Relaxed structures from a DFT study of these cases:
- MoO2Cl2 adsorbed on a full inhibitor layer of (dimethylamino)trimethylsilane (bound by SiMe3(NMe2) + H* → SiC3H9* + C2H7N; 2.7 per nm²) on amorphous MoO3 with 4.1 OH per nm² (a model of molybdenum's native oxide)
- the reaction O-H* + MoO2Cl2 → O-MoO2Cl* + HCl at a full inhibitor layer of (dimethylamino)trimethylsilane (bound by SiMe3(NMe2) + H* → SiC3H9* + C2H7N; 2.7 per nm²) on amorphous MoO3 with 4.1 OH per nm² (a model of molybdenum's native oxide)
- the reaction O-[C3H9Si]* + MoO2Cl2 → O-MoOCl2(O[C3H9Si])* at a full inhibitor layer of (dimethylamino)trimethylsilane (bound by SiMe3(NMe2) + H* → SiC3H9* + C2H7N; 2.7 per nm²) on amorphous MoO3 with 4.1 OH per nm² (a model of molybdenum's native oxide)
- MoO2Cl2 adsorbed on a full inhibitor layer of (dimethylamino)trimethylsilane (bound by SiMe3(NMe2) + H* → SiC3H9* + C2H7N; 2.7 per nm²), less one molecule per cell, on amorphous MoO3 with 4.1 OH per nm² (a model of molybdenum's native oxide)
- the reaction O-H* + MoO2Cl2 → O-MoO2Cl* + HCl at a full inhibitor layer of (dimethylamino)trimethylsilane (bound by SiMe3(NMe2) + H* → SiC3H9* + C2H7N; 2.7 per nm²), less one molecule per cell, on amorphous MoO3 with 4.1 OH per nm² (a model of molybdenum's native oxide)
- the reaction O-[C3H9Si]* + MoO2Cl2 → O-MoOCl2(O[C3H9Si])* at a full inhibitor layer of (dimethylamino)trimethylsilane (bound by SiMe3(NMe2) + H* → SiC3H9* + C2H7N; 2.7 per nm²), less one molecule per cell, on amorphous MoO3 with 4.1 OH per nm² (a model of molybdenum's native oxide)

They can include metastable forms and reference structures, such as a clean host or a free molecule. Learned potentials proposed many of the starting structures, and made any amorphous part.

A slab (C9H30Mo24O75Si3), relaxed in r2SCAN+rVV10 with the first 43 atoms held:
141
Lattice="13 0 0 -6.5 11.2583 0 0 0 27.5" pbc="T T F"
O -2.151 4.494 6
O -0.95 9.185 7.229
O 8.567 1.091 7.396
Mo -2.117 4.834 7.626
O -1.539 6.527 7.747
O 6.435 5.624 7.984
O 9.152 5.327 8.115
O -0.499 4.087 8.322
O 10.257 3.019 8.43
O 5.813 8.746 8.506
O 2.169 2.164 8.592
O 3.189 4.625 8.637
Mo -1.074 8.255 8.609
O 0.763 7.199 8.722
Mo 8.963 1.84 8.828
O 2.924 8.847 8.979
O 7.749 3.328 9.081
Mo 7.602 5.463 9.164
O -2.623 8.65 9.317
O 4.824 2.537 9.488
Mo 2.947 3.269 9.6
O 0.022 9.267 9.84
O 9.829 0.616 9.915
O -0.38 1.605 9.937
O 7.693 7.056 9.885
Mo 1.635 8.255 9.87
Mo -0.291 3.282 9.985
O -5.095 9.765 10.029
O 7.378 1.193 10.089
Mo 6.277 8.704 10.109
O -2.503 11.09 10.23
Mo 6.331 2.698 10.397
O 1.331 3.843 10.587
O 6.424 4.612 10.554
O -1.199 6.78 10.633
O 5.244 7.024 10.683
O 5.21 9.742 10.907
Mo -3.538 9.984 10.949
O 9.081 5.018 10.977
O -1.529 3.874 11.064
O 2.178 7.141 11.236
O 3.85 4.557 11.278
O 2.118 9.838 11.312
O 3.034 2.055 11.466
Mo 9.013 0.256 11.621
O 9.056 2.455 11.713
Mo 4.915 5.752 11.887
O -2.696 8.605 11.987
O 5.969 2.431 12.052
Mo 9.667 4.041 12.282
Mo -1.5 7.243 12.254
O 7.23 8.273 12.336
O -4.085 10.895 12.356
O 10.331 0.217 12.64
O 0.165 7.73 12.78
O 7.532 0.504 12.865
O 0.828 2.023 13.015
O -2.152 5.781 12.956
Mo 2.729 1.693 13.142
O 6.096 5.062 13.08
O 3.928 6.673 13.075
Mo 1.978 7.089 13.209
O 11.112 3.136 13.473
O 4.549 0.766 13.633
O 8.611 4.42 13.616
O 3.273 3.088 13.903
O 1.508 5.635 13.913
Mo 6.282 1.18 13.999
Mo 7.128 8.386 14.067
Mo -0.525 2.309 14.255
O 2.238 8.274 14.417
O -1.847 8.118 14.475
O 5.75 9.368 14.508
O 6.595 2.852 14.624
O 6.986 6.739 14.757
O -4.4 9.045 14.824
O 2.096 0.744 14.924
Mo 6.731 4.772 14.92
H 2.876 9.636 14.884
O 11.959 0.8 14.959
H -2.309 10.814 14.987
O 3.339 10.471 15.185
O 6.558 0.249 15.372
O 0.104 3.306 15.485
H -0.704 4.773 15.838
O 5.318 4.882 15.793
O -2.539 10.441 15.862
Mo -2.643 8.352 15.973
O -1.38 5.446 16.08
O 8.003 4.714 16.187
O -3.525 6.86 16.248
Mo 4.854 10.409 16.205
O 10.21 3.132 16.276
Mo -4.434 11.054 16.446
H 1.302 9.786 16.63
O 6.816 10.618 16.613
Mo 9.965 4.771 16.651
H 1.736 8.085 16.856
O 4.684 8.903 16.919
O -1.322 8.278 17.199
H 6.596 7.58 17.262
C 1.422 8.994 17.37
O -3.939 9.317 17.427
O 10.86 0.271 17.542
O 2.347 0.916 17.659
H 8.044 0.88 18.022
H 2.232 9.28 18.046
H 8.601 2.547 18.193
H 7.5 6.384 18.192
C 7.037 7.371 18.235
O 9.951 4.85 18.341
Si -0.138 8.74 18.317
H -0.805 11.099 18.271
C 8.591 1.569 18.67
H -1.241 2.871 18.663
Si -4.725 8.646 18.777
Si 10.301 0.921 18.993
H 0.146 6.394 18.964
H 6.212 7.326 18.951
C -0.751 10.335 19.05
H 6.711 10.549 19.164
H -2.889 7.068 19.316
C 11.561 2.186 19.488
C 0.06 7.334 19.515
H -1.742 10.244 19.495
H 8.04 1.655 19.61
C -5.492 10.056 19.721
H -0.498 1.707 19.768
H -0.063 10.692 19.822
C -3.466 7.816 19.86
H 2.873 10.112 20.021
H -4.747 10.812 19.976
H 0.987 7.47 20.078
H -0.76 7.237 20.224
H 4.626 10.179 20.229
C 3.715 10.778 20.221
H 11.21 2.779 20.335
H -2.786 8.516 20.346
H -4.008 7.281 20.647
H 7.087 9.671 20.654
H 3.578 11.186 21.227

A slab (C9Cl2H30Mo25O77Si3), relaxed in r2SCAN+rVV10 with the first 43 atoms held:
146
Lattice="13 0 0 -6.5 11.2583 0 0 0 30" pbc="T T F"
O -2.151 4.494 6
O -0.95 9.185 7.229
O 8.567 1.091 7.396
Mo -2.117 4.834 7.626
O -1.539 6.527 7.747
O 6.435 5.624 7.984
O 9.152 5.327 8.115
O -0.499 4.087 8.322
O 10.257 3.019 8.43
O 5.813 8.746 8.506
O 2.169 2.164 8.592
O 3.189 4.625 8.637
Mo -1.074 8.255 8.609
O 0.763 7.199 8.722
Mo 8.963 1.84 8.828
O 2.924 8.847 8.979
O 7.749 3.328 9.081
Mo 7.602 5.463 9.164
O -2.623 8.65 9.317
O 4.824 2.537 9.488
Mo 2.947 3.269 9.6
O 0.022 9.267 9.84
O 9.829 0.616 9.915
O -0.38 1.605 9.937
O 7.693 7.056 9.885
Mo 1.635 8.255 9.87
Mo -0.291 3.282 9.985
O -5.095 9.765 10.029
O 7.378 1.193 10.089
Mo 6.277 8.704 10.109
O -2.503 11.09 10.23
Mo 6.331 2.698 10.397
O 1.331 3.843 10.587
O 6.424 4.612 10.554
O -1.199 6.78 10.633
O 5.244 7.024 10.683
O 5.21 9.742 10.908
Mo -3.538 9.984 10.949
O 9.081 5.018 10.977
O -1.529 3.874 11.064
O 2.178 7.141 11.236
O 3.85 4.557 11.278
O 2.118 9.838 11.312
O 2.986 2.053 11.48
Mo 9.003 0.26 11.629
O 9.04 2.464 11.714
Mo 4.909 5.76 11.883
O -2.678 8.609 11.994
O 5.956 2.447 12.051
Mo 9.665 4.046 12.29
Mo -1.489 7.238 12.257
O 7.311 8.256 12.295
O -4.089 10.876 12.361
O 10.297 0.216 12.683
O 7.511 0.525 12.845
O 0.172 7.749 12.768
O -2.119 5.756 12.946
Mo 2.676 1.666 13.149
O 0.756 1.861 13.089
O 6.113 5.08 13.052
O 3.945 6.704 13.074
Mo 2.001 7.146 13.2
O 11.071 3.018 13.478
O 4.532 0.803 13.627
O 8.636 4.446 13.639
O 3.151 3.073 13.932
O 1.54 5.691 13.907
Mo 6.263 1.228 13.981
Mo 7.169 8.424 14.019
Mo -0.602 2.2 14.327
O 2.245 8.358 14.392
O 5.873 9.556 14.354
O -1.801 8.063 14.509
O 6.549 2.909 14.614
O 6.885 6.802 14.749
O -4.36 9.016 14.818
O 2.124 0.643 14.921
Mo 6.638 4.833 14.921
H 2.873 9.656 15.044
H -2.245 10.722 14.97
O 6.558 0.298 15.347
O 11.887 0.801 15.257
O 0.057 3.313 15.433
O 3.381 10.429 15.435
H -0.832 4.708 15.708
O 5.196 4.931 15.74
O -1.518 5.384 15.924
H 0.682 6.741 15.851
O -2.465 10.367 15.852
Mo -2.596 8.277 16.013
O 10.028 3.112 16.216
O 7.872 4.767 16.224
O -3.596 6.847 16.207
Mo 4.988 10.128 16.264
O 4.9 8.466 16.437
Mo -4.358 10.985 16.446
Mo 9.847 4.758 16.585
H 2.205 7.021 16.698
O 6.889 10.495 16.673
C 1.154 6.765 16.83
H 1.095 5.754 17.241
O -1.311 8.049 17.249
H 1.574 9.939 17.176
O -3.823 9.3 17.458
O 2.424 0.903 17.601
H -1.013 1.99 17.683
H -0.056 10.388 17.651
H 8.893 1.384 17.873
Si 0.264 7.955 17.93
C 0.788 9.745 17.909
O 4.547 10.576 18.009
H 6.357 8.017 18.14
H 7.57 6.744 18.19
O 9.932 4.865 18.277
H -0.878 3.583 18.435
C -1.009 2.52 18.636
H 8.298 2.888 18.583
C 7.192 7.625 18.715
C 8.804 1.949 18.803
H 1.144 10.041 18.896
Cl 3.514 8.064 18.97
Si -4.419 8.821 18.984
H -0.145 2.179 19.213
H -2.733 7.053 19.414
H 8.164 1.384 19.488
H -5.618 10.984 19.465
Si 10.45 2.198 19.634
H -0.524 6.356 19.637
C 0.136 7.227 19.636
H 6.803 7.294 19.682
H 1.136 6.885 19.913
C -3.064 7.967 19.907
Mo 4.185 10.103 19.87
C -4.814 10.39 19.901
H -3.922 11.019 19.94
H -2.208 8.625 20.051
O 10.801 0.625 20.218
H -0.201 7.92 20.404
O 5.512 9.51 20.67
H 10.12 4.287 20.863
H -3.442 7.693 20.896
H -5.098 10.14 20.925
C 10.341 3.257 21.152
Cl 2.419 9.923 21.335
H -1.718 3.249 21.705
H 9.55 2.91 21.819
